Relaxed point defects in Zr4BN3 (Pm-3m)

Each is one defect in a periodic cell, named by the atoms that it adds and removes. Nearby atoms may have rearranged, and its site needn't be the most stable one. Unless it was free, the lattice is the bulk crystal's, which may come from another functional.

Cu in place of one Zr atom (B8CuN24Zr31), relaxed in r2SCAN:
64
Lattice="9.3137 0 0 0 9.3137 0 0 0 9.3137" pbc="T T T"
Cu 0.353 0.35 0.349
Zr -0.001 2.321 2.321
B 2.329 2.327 2.326
Zr 4.659 2.322 2.322
B 6.993 2.321 2.32
N 0 4.655 2.325
Zr 2.323 4.658 2.322
N 4.659 4.657 2.323
Zr 6.992 4.655 2.315
B 2.323 6.991 2.32
Zr 4.657 6.989 2.315
B 6.992 6.99 2.314
Zr 9.312 7.007 2.283
Zr 2.323 9.311 2.321
N 4.657 9.312 2.325
Zr 7.009 9.31 2.283
N 9.308 9.306 2.388
N 9.313 6.985 4.649
N 6.986 9.311 4.649
Zr 9.311 9.31 4.642
N 0 2.325 4.655
Zr 2.323 2.322 4.657
N 4.659 2.324 4.656
Zr 6.992 2.316 4.655
N 2.326 4.657 4.656
Zr 4.661 4.659 4.658
N 6.988 4.656 4.655
Zr 9.31 4.661 4.66
Zr 2.317 6.99 4.654
N 4.657 6.986 4.655
Zr 6.995 6.993 4.651
N 2.327 9.312 4.655
Zr 4.663 9.309 4.66
N 9.305 9.303 6.851
B 2.323 2.321 6.99
Zr 4.657 2.316 6.988
B 6.992 2.315 6.989
Zr 9.312 2.284 7.006
N 9.313 4.649 6.984
Zr 2.317 4.655 6.989
N 4.657 4.656 6.985
Zr 6.995 4.651 6.992
B 2.317 6.99 6.989
Zr 4.653 6.993 6.992
B 6.99 6.988 6.987
Zr 9.309 7.016 7.016
Zr 2.285 9.31 7.006
N 4.651 9.311 6.984
Zr 7.018 9.307 7.016
Zr 2.323 2.322 9.31
N 4.657 2.326 9.311
Zr 7.009 2.284 9.309
N 9.308 2.389 9.306
N 6.986 4.649 9.31
Zr 9.311 4.643 9.309
N 2.327 4.655 9.311
Zr 4.663 4.661 9.308
N 9.305 6.852 9.302
Zr 2.285 7.007 9.309
N 4.651 6.985 9.31
Zr 7.018 7.016 9.306
N 2.391 9.306 9.305
Zr 4.644 9.31 9.309
N 6.853 9.303 9.302

Cu in place of one B atom (B7CuN24Zr32), relaxed in r2SCAN:
64
Lattice="9.3137 0 0 0 9.3137 0 0 0 9.3137" pbc="T T T"
Zr 0.025 0.023 0.022
Zr 4.639 0.023 0.022
Zr 0.025 4.638 0.022
Zr 4.639 4.638 0.022
Cu 2.332 2.331 2.33
Zr 4.757 2.331 2.33
B 6.989 2.331 2.33
Zr 9.221 2.331 2.33
N 4.67 4.668 2.33
Zr 6.989 4.672 2.33
N 9.309 4.667 2.33
Zr 2.332 4.755 2.33
B 2.332 6.988 2.33
Zr 4.674 6.988 2.33
B 6.989 6.987 2.33
Zr 9.305 6.988 2.33
Zr 2.332 9.219 2.33
N 4.669 9.307 2.33
Zr 6.989 9.303 2.33
N 9.309 9.307 2.33
Zr 0.025 0.023 4.638
Zr 4.639 0.023 4.637
Zr 0.026 4.638 4.637
Zr 4.639 4.638 4.637
N 4.67 2.331 4.667
Zr 6.989 2.33 4.671
N 9.309 2.331 4.667
N 2.332 4.668 4.667
N 6.989 4.666 4.665
Zr 2.332 6.988 4.671
N 4.668 6.987 4.665
Zr 6.989 6.987 4.662
N 9.31 6.987 4.665
N 2.332 9.307 4.667
N 6.989 9.309 4.665
Zr 2.332 2.331 4.755
B 2.332 2.33 6.987
Zr 4.674 2.33 6.987
B 6.989 2.331 6.987
Zr 9.305 2.331 6.987
Zr 2.332 4.672 6.987
N 4.668 4.666 6.986
Zr 6.989 4.663 6.987
N 9.31 4.666 6.987
Zr 0 6.987 6.987
B 2.332 6.987 6.987
Zr 4.665 6.988 6.987
B 6.989 6.987 6.987
Zr 2.332 9.303 6.987
N 4.668 9.309 6.987
Zr 6.989 9.312 6.987
N 9.31 9.309 6.987
Zr 2.332 2.331 9.218
N 4.669 2.331 9.306
Zr 6.989 2.331 9.302
N 9.309 2.331 9.307
N 2.332 4.668 9.306
N 6.989 4.666 9.308
Zr 2.332 6.988 9.302
N 4.668 6.987 9.308
Zr 6.989 6.987 9.311
N 9.31 6.987 9.308
N 2.332 9.307 9.307
N 6.989 9.309 9.308

Cu in place of one N atom (B8CuN23Zr32), relaxed in r2SCAN:
64
Lattice="9.3137 0 0 0 9.3137 0 0 0 9.3137" pbc="T T T"
Cu 2.332 0.003 0.002
Zr 4.801 0.001 0.001
N 6.989 0.002 0.001
Zr 9.178 0.002 0.001
N 4.691 2.365 0.001
Zr 6.989 2.356 0.001
N 9.288 2.365 0.001
Zr 2.332 2.483 0.001
N 2.332 4.659 0.002
Zr 4.693 4.659 0.001
N 6.989 4.659 0.002
Zr 9.286 4.659 0.001
Zr 2.332 6.836 0.001
N 4.69 6.954 0.001
Zr 6.989 6.963 0.001
N 9.288 6.953 0.002
Zr 0.013 2.321 2.32
B 2.332 2.335 2.334
Zr 4.652 2.321 2.321
B 6.989 2.335 2.334
N 4.669 4.659 2.338
Zr 6.989 4.659 2.342
N 9.31 4.659 2.338
Zr 0.013 6.997 2.32
B 2.332 6.983 2.334
Zr 4.651 6.997 2.32
B 6.989 6.983 2.334
N 4.69 0.002 2.364
Zr 6.989 0.002 2.355
N 9.288 0.002 2.364
Zr 2.332 4.659 2.368
Zr 2.332 0.002 2.482
N 2.332 0.003 4.658
Zr 4.693 0.001 4.658
N 6.989 0.003 4.658
Zr 9.286 0.001 4.658
N 4.669 2.339 4.658
Zr 6.989 2.343 4.658
N 9.31 2.339 4.658
Zr 2.332 2.369 4.658
N 2.332 4.659 4.658
Zr 4.68 4.66 4.659
N 6.989 4.659 4.658
Zr 9.298 4.66 4.659
Zr 2.332 6.949 4.658
N 4.669 6.979 4.658
Zr 6.989 6.975 4.658
N 9.31 6.979 4.658
Zr 2.332 0.002 6.835
Zr 2.332 4.659 6.948
N 4.69 0.002 6.953
Zr 6.989 0.002 6.962
N 9.288 0.002 6.952
Zr 0.013 2.321 6.996
B 2.332 2.335 6.983
Zr 4.652 2.321 6.996
B 6.989 2.335 6.982
N 4.669 4.659 6.978
Zr 6.989 4.659 6.974
N 9.31 4.659 6.978
Zr 0.013 6.997 6.996
B 2.332 6.983 6.982
Zr 4.651 6.997 6.996
B 6.989 6.983 6.982

Sn in place of one Zr atom (B8N24SnZr31), relaxed in r2SCAN:
64
Lattice="9.3137 0 0 0 9.3137 0 0 0 9.3137" pbc="T T T"
N 2.332 0.006 0.006
N 6.981 0.006 0.006
N 4.657 2.328 0.016
N 2.332 4.651 0.006
N 6.981 4.651 0.006
N 0 6.985 0.017
Zr 2.331 6.985 0.004
N 4.657 6.985 -0.001
Zr 6.983 6.985 0.004
N 4.657 0.016 2.328
Sn 0 2.328 2.328
B 2.277 2.328 2.328
Zr 4.657 2.328 2.328
B 7.037 2.328 2.328
N 4.657 4.641 2.328
N 0 4.71 2.328
Zr 2.312 4.67 2.328
Zr 7.001 4.67 2.328
Zr 0 6.985 2.328
B 2.339 6.985 2.328
Zr 4.657 6.985 2.328
B 6.975 6.985 2.328
N 0 9.26 2.328
Zr 2.312 9.301 2.328
Zr 7.001 9.301 2.328
N 4.657 2.328 4.641
N 0 6.985 4.64
N 2.332 0.006 4.651
N 6.981 0.006 4.651
N 0 2.328 4.71
Zr 2.312 2.328 4.67
Zr 7.001 2.328 4.67
Zr 0 4.71 4.71
N 2.332 4.651 4.651
Zr 4.657 4.667 4.667
N 6.981 4.651 4.651
Zr 2.331 6.985 4.653
N 4.657 6.985 4.657
Zr 6.983 6.985 4.653
Zr 0 9.261 4.71
Zr 4.657 9.304 4.667
N 0 0.017 6.985
Zr 2.331 0.004 6.985
N 4.657 -0.001 6.985
Zr 6.983 0.004 6.985
Zr 0 2.328 6.985
B 2.339 2.328 6.985
Zr 4.657 2.328 6.985
B 6.975 2.328 6.985
N 0 4.64 6.985
Zr 2.331 4.653 6.985
N 4.657 4.657 6.985
Zr 6.983 4.653 6.985
Zr 0 6.985 6.985
B 2.33 6.985 6.985
Zr 4.657 6.985 6.985
B 6.984 6.985 6.985
N 0 2.328 9.26
Zr 2.312 2.328 9.301
Zr 7.001 2.328 9.301
Zr 0 4.71 9.261
Zr 4.657 4.667 9.304
Zr 0 9.261 9.261
Zr 4.657 9.304 9.304

Sn in place of one B atom (B7N24SnZr32), relaxed in r2SCAN:
64
Lattice="9.3137 0 0 0 9.3137 0 0 0 9.3137" pbc="T T T"
Zr 0.018 0.016 0.015
Zr 4.648 0.016 0.015
Zr 0.018 4.646 0.015
Zr 4.647 4.645 0.015
Sn 2.332 2.331 2.33
Zr 4.85 2.33 2.33
B 6.989 2.331 2.33
Zr 9.128 2.33 2.33
N 4.684 4.682 2.33
Zr 6.989 4.679 2.33
N 9.295 4.682 2.33
Zr 2.332 4.848 2.33
B 2.332 6.987 2.33
Zr 4.681 6.987 2.33
B 6.989 6.987 2.33
Zr 9.298 6.988 2.33
Zr 2.332 9.127 2.33
N 4.684 9.293 2.33
Zr 6.989 9.296 2.33
N 9.295 9.293 2.33
Zr 0.018 0.016 4.645
Zr 4.647 0.016 4.645
Zr 0.018 4.646 4.645
Zr 4.647 4.646 4.645
N 4.684 2.331 4.681
Zr 6.99 2.331 4.678
N 9.295 2.331 4.681
N 2.333 4.682 4.681
N 6.989 4.668 4.667
Zr 2.333 6.988 4.678
N 4.669 6.987 4.667
Zr 6.989 6.987 4.668
N 9.309 6.987 4.667
N 2.333 9.293 4.681
N 6.989 9.307 4.667
Zr 2.332 2.33 4.847
B 2.332 2.331 6.987
Zr 4.681 2.331 6.987
B 6.989 2.33 6.987
Zr 9.298 2.331 6.987
Zr 2.333 4.679 6.987
N 4.669 4.667 6.986
Zr 6.989 4.668 6.987
N 9.309 4.668 6.987
B 2.332 6.987 6.987
Zr 4.67 6.987 6.987
B 6.989 6.988 6.987
Zr 9.308 6.987 6.987
Zr 2.333 9.296 6.987
N 4.669 9.307 6.987
Zr 6.989 9.306 6.987
N 9.309 9.307 6.987
Zr 2.332 2.33 9.126
N 4.684 2.331 9.292
Zr 6.99 2.331 9.295
N 9.295 2.331 9.292
N 2.333 4.682 9.292
N 6.989 4.668 9.307
Zr 2.333 6.988 9.295
N 4.669 6.987 9.307
Zr 6.989 6.987 9.306
N 9.309 6.987 9.306
N 2.333 9.293 9.292
N 6.989 9.307 9.307

Sn in place of one N atom (B8N23SnZr32), relaxed in r2SCAN:
64
Lattice="9.3137 0 0 0 9.3137 0 0 0 9.3137" pbc="T T T"
Sn 2.328 0 0
Zr 4.899 0 0
N 6.985 0 0
Zr 9.071 0 0
N 4.685 2.38 0
Zr 6.985 2.358 0
N 9.285 2.38 0
Zr 2.328 2.557 0
N 2.328 4.657 0
Zr 4.729 4.657 0
N 6.985 4.657 0
Zr 9.241 4.657 0
Zr 2.328 6.757 0
N 4.685 6.933 0
N 9.285 6.933 0
Zr 6.985 6.956 0
B 2.328 2.343 2.343
Zr 4.658 2.328 2.328
B 6.985 2.333 2.333
Zr 9.312 2.328 2.328
N 4.666 4.657 2.335
Zr 6.985 4.657 2.347
N 9.304 4.657 2.335
B 2.328 6.971 2.343
Zr 4.658 6.985 2.328
B 6.985 6.98 2.333
Zr 9.312 6.985 2.328
N 4.685 0 2.38
Zr 6.985 0 2.358
N 9.285 0 2.38
Zr 2.328 4.657 2.381
Zr 2.328 0 2.557
N 2.328 0 4.657
Zr 4.729 0 4.657
N 6.985 0 4.657
Zr 9.241 0 4.657
N 4.666 2.335 4.657
Zr 6.985 2.347 4.657
N 9.304 2.335 4.657
Zr 2.328 2.381 4.657
N 2.328 4.657 4.657
Zr 4.682 4.657 4.657
N 6.985 4.657 4.657
Zr 9.289 4.657 4.657
Zr 2.328 6.933 4.657
N 4.666 6.979 4.657
Zr 6.985 6.967 4.657
N 9.304 6.979 4.657
Zr 2.328 0 6.757
N 4.685 0 6.933
N 9.285 0 6.933
Zr 2.328 4.657 6.933
Zr 6.985 0 6.956
B 2.328 2.343 6.971
Zr 4.658 2.328 6.985
B 6.985 2.333 6.98
Zr 9.312 2.328 6.985
N 4.666 4.657 6.979
Zr 6.985 4.657 6.967
N 9.304 4.657 6.979
B 2.328 6.971 6.971
Zr 4.658 6.985 6.985
B 6.985 6.98 6.98
Zr 9.312 6.985 6.985

In in place of one Zr atom (B8InN24Zr31), relaxed in r2SCAN:
64
Lattice="9.3137 0 0 0 9.3137 0 0 0 9.3137" pbc="T T T"
In 0 0 0
N 2.354 0 0
Zr 4.657 0 0
N 6.96 0 0
Zr 2.342 2.342 0
N 4.657 2.306 0
Zr 6.972 2.342 0
N 0 2.354 0
Zr 0 4.657 0
N 2.306 4.657 0
Zr 4.657 4.657 0
N 7.008 4.657 0
N 0 6.96 0
Zr 2.342 6.972 0
N 4.657 7.008 0
Zr 6.972 6.972 0
Zr 2.342 0 2.342
N 4.657 0 2.306
Zr 6.972 0 2.342
Zr 0 2.342 2.342
B 2.326 2.326 2.326
Zr 4.657 2.333 2.333
B 6.988 2.326 2.326
N 0 4.657 2.306
Zr 2.333 4.657 2.333
N 4.657 4.657 2.323
Zr 6.98 4.657 2.333
Zr 0 6.972 2.342
B 2.326 6.988 2.326
Zr 4.657 6.98 2.333
B 6.988 6.988 2.326
N 0 0 2.354
Zr 0 0 4.657
N 2.306 0 4.657
Zr 4.657 0 4.657
N 7.008 0 4.657
N 0 2.306 4.657
Zr 2.333 2.333 4.657
N 4.657 2.323 4.657
Zr 6.98 2.333 4.657
Zr 0 4.657 4.657
N 2.323 4.657 4.657
Zr 4.657 4.657 4.657
N 6.991 4.657 4.657
N 0 7.008 4.657
Zr 2.333 6.98 4.657
N 4.657 6.991 4.657
Zr 6.98 6.98 4.657
N 0 0 6.96
Zr 2.342 0 6.972
N 4.657 0 7.008
Zr 6.972 0 6.972
Zr 0 2.342 6.972
B 2.326 2.326 6.988
Zr 4.657 2.333 6.98
B 6.988 2.326 6.988
N 0 4.657 7.008
Zr 2.333 4.657 6.98
N 4.657 4.657 6.991
Zr 6.98 4.657 6.98
Zr 0 6.972 6.972
B 2.326 6.988 6.988
Zr 4.657 6.98 6.98
B 6.988 6.988 6.988

In in place of one B atom (B7InN24Zr32), relaxed in r2SCAN:
64
Lattice="9.3137 0 0 0 9.3137 0 0 0 9.3137" pbc="T T T"
Zr 0.02 0.02 0.02
Zr 4.637 0.02 0.02
Zr 0.02 4.637 0.02
Zr 4.637 4.637 0.02
In 2.328 2.328 2.328
Zr 4.843 2.328 2.328
B 6.985 2.328 2.328
Zr 9.128 2.328 2.328
N 4.678 4.678 2.328
Zr 6.985 4.679 2.328
N 9.292 4.678 2.328
Zr 2.328 4.843 2.328
B 2.328 6.985 2.328
Zr 4.679 6.985 2.328
B 6.985 6.985 2.328
Zr 9.292 6.985 2.328
Zr 2.328 9.128 2.328
N 4.678 9.292 2.328
Zr 6.985 9.292 2.328
N 9.292 9.292 2.328
Zr 0.02 0.02 4.637
Zr 4.637 0.02 4.637
Zr 0.02 4.637 4.637
Zr 4.637 4.637 4.637
N 4.678 2.328 4.678
Zr 6.985 2.328 4.679
N 9.292 2.328 4.678
N 2.328 4.678 4.678
N 6.985 4.666 4.666
Zr 2.328 6.985 4.679
N 4.666 6.985 4.666
Zr 6.985 6.985 4.666
N 9.304 6.985 4.666
N 2.328 9.292 4.678
N 6.985 9.304 4.666
Zr 2.328 2.328 4.843
B 2.328 2.328 6.985
Zr 4.679 2.328 6.985
B 6.985 2.328 6.985
Zr 9.292 2.328 6.985
Zr 2.328 4.679 6.985
N 4.666 4.666 6.985
Zr 6.985 4.666 6.985
N 9.304 4.666 6.985
B 2.328 6.985 6.985
Zr 4.666 6.985 6.985
B 6.985 6.985 6.985
Zr 9.304 6.985 6.985
Zr 2.328 9.292 6.985
N 4.666 9.304 6.985
Zr 6.985 9.304 6.985
N 9.304 9.304 6.985
Zr 2.328 2.328 9.128
N 4.678 2.328 9.292
Zr 6.985 2.328 9.292
N 9.292 2.328 9.292
N 2.328 4.678 9.292
N 6.985 4.666 9.304
Zr 2.328 6.985 9.292
N 4.666 6.985 9.304
Zr 6.985 6.985 9.304
N 9.304 6.985 9.304
N 2.328 9.292 9.292
N 6.985 9.304 9.304

In in place of one N atom (B8InN23Zr32), relaxed in r2SCAN:
64
Lattice="9.3137 0 0 0 9.3137 0 0 0 9.3137" pbc="T T T"
In 2.328 0 0
Zr 4.896 0 0
N 6.985 0 0
Zr 9.075 0 0
N 4.691 2.381 0
Zr 6.985 2.362 0
N 9.279 2.381 0
Zr 2.328 2.561 0
N 2.328 4.657 0
Zr 4.719 4.657 0
N 6.985 4.657 0
Zr 9.252 4.657 0
Zr 2.328 6.753 0
N 4.691 6.933 0
N 9.279 6.933 0
Zr 6.985 6.952 0
Zr 0.004 2.322 2.322
B 2.328 2.336 2.336
Zr 4.653 2.322 2.322
B 6.985 2.335 2.335
N 4.668 4.657 2.337
Zr 6.985 4.657 2.348
N 9.303 4.657 2.337
Zr 0.004 6.991 2.322
B 2.328 6.978 2.336
Zr 4.653 6.991 2.322
B 6.985 6.979 2.335
N 4.691 0 2.381
Zr 6.985 0 2.362
N 9.279 0 2.381
Zr 2.328 4.657 2.384
Zr 2.328 0 2.561
N 2.328 0 4.657
Zr 4.719 0 4.657
N 6.985 0 4.657
Zr 9.252 0 4.657
N 4.668 2.337 4.657
Zr 6.985 2.348 4.657
N 9.303 2.337 4.657
Zr 2.328 2.384 4.657
N 2.328 4.657 4.657
Zr 4.68 4.657 4.657
N 6.985 4.657 4.657
Zr 9.291 4.657 4.657
Zr 2.328 6.93 4.657
N 4.668 6.976 4.657
Zr 6.985 6.966 4.657
N 9.303 6.976 4.657
Zr 2.328 0 6.753
N 4.691 0 6.933
N 9.279 0 6.933
Zr 2.328 4.657 6.93
Zr 6.985 0 6.952
Zr 0.004 2.322 6.991
B 2.328 2.336 6.978
Zr 4.653 2.322 6.991
B 6.985 2.335 6.979
N 4.668 4.657 6.976
Zr 6.985 4.657 6.966
N 9.303 4.657 6.976
Zr 0.004 6.991 6.991
B 2.328 6.978 6.978
Zr 4.653 6.991 6.991
B 6.985 6.979 6.979

Sb in place of one Zr atom (B8N24SbZr31), relaxed in r2SCAN:
64
Lattice="9.3137 0 0 0 9.3137 0 0 0 9.3137" pbc="T T T"
Sb 0 0 0
N 2.39 0 0
Zr 4.657 0 0
N 6.924 0 0
Zr 2.349 2.349 0
N 4.657 2.316 0
Zr 6.965 2.349 0
N 0 2.39 0
Zr 0 4.657 0
N 2.316 4.657 0
Zr 4.657 4.657 0
N 6.998 4.657 0
N 0 6.924 0
Zr 2.349 6.965 0
N 4.657 6.998 0
Zr 6.965 6.965 0
Zr 2.349 0 2.349
N 4.657 0 2.316
Zr 6.965 0 2.349
Zr 0 2.349 2.349
B 2.327 2.327 2.327
Zr 4.657 2.334 2.334
B 6.986 2.327 2.327
N 0 4.657 2.316
Zr 2.334 4.657 2.334
N 4.657 4.657 2.326
Zr 6.979 4.657 2.334
Zr 0 6.965 2.349
B 2.327 6.986 2.327
Zr 4.657 6.979 2.334
B 6.986 6.986 2.327
N 0 0 2.39
Zr 0 0 4.657
N 2.316 0 4.657
Zr 4.657 0 4.657
N 6.998 0 4.657
N 0 2.316 4.657
Zr 2.334 2.334 4.657
N 4.657 2.326 4.657
Zr 6.979 2.334 4.657
Zr 0 4.657 4.657
N 2.326 4.657 4.657
Zr 4.657 4.657 4.657
N 6.988 4.657 4.657
N 0 6.998 4.657
Zr 2.334 6.979 4.657
N 4.657 6.988 4.657
Zr 6.979 6.979 4.657
N 0 0 6.924
Zr 2.349 0 6.965
N 4.657 0 6.998
Zr 6.965 0 6.965
Zr 0 2.349 6.965
B 2.327 2.327 6.986
Zr 4.657 2.334 6.979
B 6.986 2.327 6.986
N 0 4.657 6.998
Zr 2.334 4.657 6.979
N 4.657 4.657 6.988
Zr 6.979 4.657 6.979
Zr 0 6.965 6.965
B 2.327 6.986 6.986
Zr 4.657 6.979 6.979
B 6.986 6.986 6.986

Sb in place of one B atom (B7N24SbZr32), relaxed in r2SCAN:
64
Lattice="9.3137 0 0 0 9.3137 0 0 0 9.3137" pbc="T T T"
Zr 0.007 0.006 0.005
Zr 4.658 0.007 0.006
Zr 0.008 4.656 0.005
Zr 4.657 4.655 0.005
Sb 2.333 2.331 2.33
Zr 4.857 2.331 2.33
B 6.989 2.331 2.33
Zr 9.122 2.33 2.33
N 4.681 4.679 2.33
Zr 6.99 4.675 2.33
N 9.298 4.678 2.33
Zr 2.331 4.855 2.33
B 2.332 6.988 2.33
Zr 4.677 6.987 2.33
B 6.989 6.987 2.33
Zr 9.301 6.988 2.33
Zr 2.331 9.12 2.33
N 4.68 9.296 2.33
Zr 6.99 9.3 2.33
N 9.298 9.297 2.33
Zr 0.008 0.006 4.655
Zr 4.657 0.006 4.654
N 4.681 2.331 4.678
Zr 6.99 2.331 4.674
N 9.298 2.331 4.678
Zr 0.008 4.656 4.655
N 2.333 4.679 4.678
Zr 4.657 4.655 4.655
N 6.989 4.666 4.666
Zr 2.333 6.988 4.674
N 4.668 6.987 4.665
Zr 6.989 6.987 4.666
N 9.31 6.987 4.665
N 2.333 9.296 4.678
N 6.989 9.308 4.665
Zr 2.331 2.33 4.854
B 2.332 2.331 6.987
Zr 4.677 2.331 6.987
B 6.989 2.33 6.987
Zr 9.302 2.331 6.987
Zr 2.333 4.675 6.987
N 4.668 4.666 6.986
Zr 6.989 4.667 6.987
N 9.31 4.666 6.987
B 2.332 6.987 6.987
Zr 4.668 6.987 6.987
B 6.989 6.987 6.987
Zr 9.309 6.987 6.987
Zr 2.333 9.3 6.987
N 4.668 9.308 6.987
Zr 6.989 9.307 6.987
N 9.31 9.308 6.987
Zr 2.331 2.33 9.119
N 4.681 2.331 9.296
Zr 6.99 2.331 9.299
N 9.298 2.331 9.296
N 2.333 4.679 9.296
N 6.989 4.666 9.308
Zr 2.333 6.988 9.299
N 4.668 6.987 9.308
Zr 6.989 6.987 9.307
N 9.31 6.987 9.308
N 2.332 9.296 9.296
N 6.989 9.308 9.308

Sb in place of one N atom (B8N23SbZr32), relaxed in r2SCAN:
64
Lattice="9.3137 0 0 0 9.3137 0 0 0 9.3137" pbc="T T T"
Sb 2.336 0.019 0.015
N 6.992 0.022 0.017
N 4.683 2.377 0.001
Zr 6.991 2.359 0.001
N 9.296 2.379 0.001
Zr 2.33 2.577 0.001
N 2.334 4.666 0.001
N 6.988 4.651 0.001
Zr 2.331 6.765 0.001
N 4.676 6.948 0.001
N 9.302 6.948 0.001
Zr 6.99 6.954 0.001
Zr 0 2.333 2.331
Zr 4.664 2.331 2.329
B 6.989 2.333 2.332
B 2.332 2.35 2.349
N 4.668 4.657 2.333
Zr 6.988 4.658 2.349
N 9.31 4.657 2.333
Zr 0 6.985 2.339
Zr 4.665 6.986 2.338
B 6.989 6.984 2.332
N 4.683 0.002 2.375
Zr 6.991 0.002 2.358
N 9.296 0.002 2.377
Zr 2.333 4.66 2.384
B 2.332 6.97 2.35
Zr 2.33 0.002 2.573
N 2.334 0.002 4.663
N 6.988 0.002 4.652
N 4.668 2.334 4.657
Zr 6.988 2.35 4.658
N 9.31 2.334 4.657
Zr 2.333 2.384 4.659
N 2.331 4.657 4.657
Zr 4.691 4.661 4.66
N 6.989 4.657 4.657
Zr 9.287 4.661 4.659
Zr 2.333 6.932 4.659
N 4.667 6.983 4.656
Zr 6.988 6.967 4.657
N 9.31 6.983 4.657
Zr 4.74 9.312 4.671
Zr 9.237 9.313 4.672
Zr 2.331 0.002 6.762
N 4.677 0.001 6.947
N 9.302 0.002 6.947
Zr 2.333 4.66 6.931
Zr 6.99 0.002 6.953
Zr 0 2.339 6.985
Zr 4.665 2.338 6.986
B 6.989 2.333 6.983
B 2.332 2.351 6.969
N 4.668 4.657 6.982
Zr 6.988 4.658 6.967
N 9.31 4.657 6.983
Zr -0.001 6.977 6.976
B 2.332 6.969 6.968
Zr 4.665 6.978 6.977
B 6.989 6.984 6.983
Zr 4.74 4.675 9.312
Zr 9.237 4.676 9.313
Zr 4.919 9.281 9.286
Zr 9.065 9.278 9.285

La in place of one Zr atom (B8LaN24Zr31), relaxed in r2SCAN:
64
Lattice="9.3137 0 0 0 9.3137 0 0 0 9.3137" pbc="T T T"
La 0.004 0.002 0.001
N 2.469 0.002 0.001
Zr 4.661 0.003 0.002
N 6.852 0.002 0.001
N 4.661 2.335 0.001
Zr 2.356 2.354 0.001
Zr 6.965 2.355 0.001
N 0.004 2.468 0.001
Zr 0.005 4.659 0.002
N 2.337 4.659 0.001
Zr 4.66 4.659 0.002
N 6.984 4.659 0.001
N 0.004 6.85 0.001
Zr 2.356 6.964 0.001
N 4.661 6.982 0.001
Zr 6.965 6.963 0.001
N 4.661 0.002 2.335
B 2.334 2.332 2.331
Zr 4.661 2.337 2.337
B 6.988 2.332 2.331
N 0.004 4.659 2.335
Zr 2.339 4.659 2.337
N 4.661 4.659 2.333
Zr 6.982 4.659 2.337
B 2.334 6.986 2.331
Zr 4.661 6.981 2.337
B 6.987 6.986 2.332
Zr 2.356 0.002 2.354
Zr 6.965 0.002 2.354
Zr 0.004 2.355 2.354
Zr 0.004 6.964 2.354
N 0.004 0.002 2.467
Zr 0.005 0.003 4.658
N 2.337 0.002 4.658
Zr 4.66 0.003 4.658
N 6.984 0.002 4.658
N 0.004 2.335 4.658
Zr 2.339 2.337 4.658
N 4.661 2.333 4.658
Zr 6.982 2.338 4.658
Zr 0.005 4.659 4.658
N 2.335 4.659 4.658
Zr 4.66 4.658 4.658
N 6.986 4.659 4.658
N 0.004 6.982 4.658
Zr 2.339 6.981 4.658
N 4.661 6.985 4.658
Zr 6.982 6.981 4.658
N 0.004 0.002 6.85
Zr 2.356 0.002 6.963
N 4.661 0.002 6.982
Zr 6.965 0.002 6.963
B 2.334 2.332 6.985
Zr 4.661 2.338 6.98
B 6.988 2.332 6.985
Zr 0.004 2.355 6.963
N 0.004 4.659 6.982
Zr 2.339 4.659 6.98
N 4.661 4.659 6.984
Zr 6.982 4.659 6.98
Zr 0.004 6.963 6.963
B 2.334 6.986 6.985
Zr 4.661 6.981 6.98
B 6.987 6.986 6.985

La in place of one B atom (B7LaN24Zr32), relaxed in r2SCAN:
64
Lattice="9.3137 0 0 0 9.3137 0 0 0 9.3137" pbc="T T T"
N 2.333 0.003 0.002
N 0.005 2.331 0.002
Zr 4.661 4.659 0.021
Zr 2.336 2.334 0.056
Zr 5.008 2.12 2.119
Zr 2.122 5.007 2.119
N 0.005 0.003 2.33
Zr 2.336 0.056 2.333
Zr 0.058 2.334 2.333
B 7.147 2.316 2.315
N 4.637 4.635 2.293
Zr 7.022 4.653 2.312
N 9.241 4.741 2.301
Zr 4.655 7.02 2.312
B 6.965 6.963 2.322
Zr 9.278 7.044 2.318
B 2.317 7.145 2.315
N 4.742 9.24 2.301
Zr 7.046 9.277 2.318
La 2.736 2.734 2.733
N 4.637 2.294 4.634
N 2.296 4.635 4.634
Zr 4.619 4.617 4.616
N 6.963 4.641 4.64
N 4.642 6.961 4.64
Zr 6.969 6.967 4.644
Zr 4.661 0.022 4.658
Zr 7.022 2.313 4.652
N 9.241 2.302 4.74
Zr 0.023 4.659 4.658
Zr 2.315 7.021 4.652
N 9.299 6.972 4.654
N 2.304 9.24 4.74
N 6.974 9.297 4.654
Zr 9.275 9.273 4.68
Zr 2.122 2.12 5.006
Zr 4.655 2.313 7.02
B 6.965 2.323 6.962
Zr 9.278 2.319 7.043
N 4.643 4.641 6.96
Zr 6.969 4.645 6.966
Zr 2.315 4.653 7.02
N 9.299 4.655 6.971
B 2.324 6.963 6.963
Zr 4.647 6.967 6.966
B 6.97 6.969 6.968
Zr 9.301 6.978 6.977
Zr 2.321 9.277 7.043
N 4.657 9.297 6.971
Zr 6.98 9.299 6.977
N 9.293 9.291 7.008
B 2.317 2.316 7.144
N 4.742 2.302 9.239
N 2.304 4.741 9.239
Zr 0.001 -0.001 9.312
Zr 7.046 2.319 9.276
N 6.974 4.655 9.297
Zr 9.275 4.681 9.272
Zr 2.321 7.044 9.276
N 4.657 6.972 9.297
Zr 6.98 6.978 9.299
N 9.293 7.009 9.29
Zr 4.683 9.273 9.272
N 7.011 9.291 9.29
